Relaxed surfaces of Be3MgSiP4 (P63mc)

Miller indices refer to the conventional cell with roughly a = 7.3 Å, c = 6.1 Å. A slab's termination, or an adsorbate's site, needn't be the most stable one. Unless it was free, the lattice is the bulk crystal's, which may come from another functional.

A (10-10) slab (12 Be, 4 Mg, 16 P and 4 Si atoms), relaxed in r2SCAN:
36
Lattice="6.0417 0 0 0 7.3182 0 0 0 26.9955" pbc="T T F"
Mg 5.437 0 7.269
P 0.749 1.77 8.304
P 0.749 5.548 8.304
Be 2.794 1.81 8.754
Be 2.794 5.508 8.754
P 3.71 3.659 9.081
Si 5.953 3.659 9.199
P 3.806 0 9.288
Be 0.07 0 9.561
Be 3.044 3.659 11.133
Si 2.991 0 11.437
P 0.724 3.659 11.354
P 0.761 0 11.521
Be 0.059 1.76 12.386
P 3.795 1.878 12.39
P 3.795 5.44 12.39
Be 0.059 5.558 12.386
Mg 2.122 3.659 13.415
Mg 5.143 3.659 13.58
Be 3.08 1.76 14.61
P 0.774 1.878 14.606
P 0.774 5.44 14.606
Be 3.08 5.558 14.61
P 3.782 0 15.475
Si 6.012 0 15.559
P 3.745 3.659 15.641
Be 0.023 3.659 15.862
Be 3.091 0 17.435
P 0.785 0 17.707
Si 2.932 3.659 17.797
P 0.689 3.659 17.914
Be 5.815 1.81 18.242
Be 5.815 5.508 18.242
P 3.77 1.77 18.692
P 3.77 5.548 18.692
Mg 2.416 0 19.726

A (10-10) slab (12 Be, 4 Mg, 16 P and 4 Si atoms), relaxed in r2SCAN with the first 14 atoms held:
36
Lattice="6.0417 0 0 0 7.3182 0 0 0 25.9399" pbc="T T F"
Be 3.058 3.659 11.248
P 0.718 0 11.385
Si 2.951 0 11.385
P 0.743 3.659 11.387
Be 0.037 1.711 12.373
P 3.764 1.831 12.442
P 3.764 5.487 12.442
Be 0.037 5.607 12.373
Mg 2.111 3.659 13.498
Mg 5.131 3.659 13.498
Be 3.058 1.711 14.623
P 0.743 1.831 14.553
P 0.743 5.487 14.553
Be 3.058 5.607 14.623
Mg 2.36 0 6.802
Mg 5.195 0.003 6.942
P 0.761 1.75 8.199
P 0.762 5.577 8.199
Be 2.802 1.835 8.815
Be 2.801 5.488 8.823
P 3.752 3.659 9.19
Si 6.023 3.664 9.181
P 3.803 0.005 9.295
Be 0.045 0.005 9.403
P 3.731 3.621 15.533
Si 0.047 0.03 15.661
Be 0.009 3.715 15.783
P 3.831 7.16 15.79
Si 2.896 3.942 17.622
P 0.707 0.379 17.762
P 0.657 3.954 17.801
P 3.76 6.12 17.836
Be 2.782 0.693 18.06
Be 5.855 5.836 18.068
Be 5.663 2.178 18.23
P 3.715 2.366 18.928

A (11-20) slab (18 Be, 6 Mg, 24 P and 6 Si atoms), relaxed in r2SCAN:
54
Lattice="6.0417 0 0 0 12.6755 0 0 0 25.2997" pbc="T T F"
P 0.779 1.064 7.09
P 3.8 11.611 7.09
Be 2.791 0.729 7.616
Be 5.812 11.946 7.616
Si 6.031 2.072 8.831
Si 3.01 10.603 8.831
P 3.766 2.178 8.857
Mg 5.214 6.249 8.897
Mg 2.193 6.427 8.897
P 0.745 10.498 8.857
P 0.794 4.308 9.03
P 3.814 8.368 9.03
Be 2.861 3.899 9.519
Be 5.882 8.777 9.519
Be 3.063 1.132 10.618
Be 0.042 11.543 10.618
P 0.749 1.072 10.789
P 3.824 5.331 10.849
P 0.803 7.345 10.849
P 3.77 11.603 10.789
Be 0.083 5.214 10.958
Be 3.104 7.462 10.958
Mg 2.132 0.063 12.65
P 3.81 2.098 12.65
Be 0.075 2.194 12.65
P 0.749 4.191 12.65
Si 2.979 4.173 12.65
P 3.769 8.485 12.65
Si 6 8.502 12.65
Be 3.096 10.481 12.65
P 0.789 10.578 12.65
Mg 5.153 12.612 12.65
Be 0.083 5.214 14.341
Be 3.104 7.462 14.341
P 0.749 1.072 14.511
P 3.824 5.331 14.45
P 0.803 7.345 14.45
P 3.77 11.603 14.511
Be 3.063 1.132 14.682
Be 0.042 11.543 14.682
Be 2.861 3.899 15.781
Be 5.882 8.777 15.781
P 0.794 4.308 16.27
P 3.814 8.368 16.27
P 3.766 2.178 16.443
Mg 5.214 6.249 16.402
Mg 2.193 6.427 16.402
P 0.745 10.498 16.443
Si 6.031 2.072 16.469
Si 3.01 10.603 16.469
Be 2.791 0.729 17.684
Be 5.812 11.946 17.684
P 0.779 1.064 18.209
P 3.8 11.611 18.209

A (21-30) slab (30 Be, 10 Mg, 40 P and 10 Si atoms), relaxed in r2SCAN with the first 36 atoms held:
90
Lattice="6.0417 0 0 0 19.3621 0 0 0 27.8962" pbc="T T F"
P 0.718 4.149 11.952
Si 2.951 4.149 11.952
P 0.743 13.829 11.951
Be 3.058 13.92 12.055
Be 0.037 2.209 12.325
P 3.764 11.756 12.35
P 3.764 2.073 12.351
Be 0.037 11.711 12.481
Mg 2.111 0 12.75
Mg 5.131 0 12.75
Be 3.058 7.651 13.02
P 0.743 17.289 13.149
P 0.743 7.606 13.151
Be 3.058 17.153 13.176
Be 0.037 5.442 13.445
P 3.764 5.533 13.55
P 3.739 15.213 13.549
Si 5.972 15.213 13.549
P 0.743 1.382 14.346
P 0.718 11.064 14.347
Si 2.951 11.064 14.347
Be 3.058 1.473 14.451
P 3.764 8.988 14.747
Be 0.037 9.124 14.721
P 3.764 18.671 14.745
Be 0.037 18.626 14.876
Mg 2.111 6.915 15.146
Mg 5.131 6.915 15.146
Be 3.058 14.566 15.416
P 0.743 4.842 15.545
P 0.743 14.521 15.546
Be 3.058 4.706 15.571
Be 0.037 12.357 15.841
P 3.739 2.766 15.944
Si 5.972 2.766 15.944
P 3.764 12.448 15.945
P 0.783 19.308 7.118
P 3.778 17.218 7.493
Be 2.811 19.095 7.673
Be 5.801 17.673 7.929
Mg 1.93 5.405 8.051
Si 6.032 1.279 8.647
P 0.807 3.378 8.567
P 3.774 1.332 8.659
Be 2.84 3.124 9.013
P 0.715 16.521 9.446
Si 2.981 16.613 9.41
P 0.809 6.855 9.645
P 3.833 4.831 9.925
Be 6.036 4.796 10.034
P 3.768 14.467 10.012
Be 2.822 6.701 10.22
Mg 2.144 12.548 10.205
Mg 5.157 12.363 10.271
Be 5.84 14.95 10.374
Be 3.057 0.7 10.576
P 0.731 0.65 10.765
P 0.758 10.448 10.766
Be 0.017 17.848 11.016
P 3.771 8.337 11.074
Si 6.022 8.289 11.108
P 3.753 17.921 11.169
Be 2.818 10.151 11.307
Be 5.839 16.127 16.59
P 0.732 8.356 16.727
P 0.75 17.94 16.822
Si 3.001 17.988 16.788
Be 3.038 8.429 16.88
P 3.752 6.265 17.131
P 3.779 15.829 17.131
Be 0.036 6.215 17.321
Be 2.819 11.328 17.522
Mg 2.136 13.914 17.625
Be 5.843 0.214 17.676
Mg 5.165 13.729 17.691
Be 3.015 2.119 17.863
P 0.747 11.81 17.884
P 0.812 2.084 17.971
P 3.83 0.06 18.251
Si 6.002 9.665 18.486
P 3.736 9.756 18.45
Be 5.861 3.791 18.883
P 0.753 5.583 19.237
Si 3.011 5.636 19.249
P 3.828 3.537 19.329
Mg 4.951 1.51 19.845
Be 2.78 8.605 19.967
Be 5.832 7.183 20.223
P 0.757 9.059 20.403
P 3.804 6.97 20.779
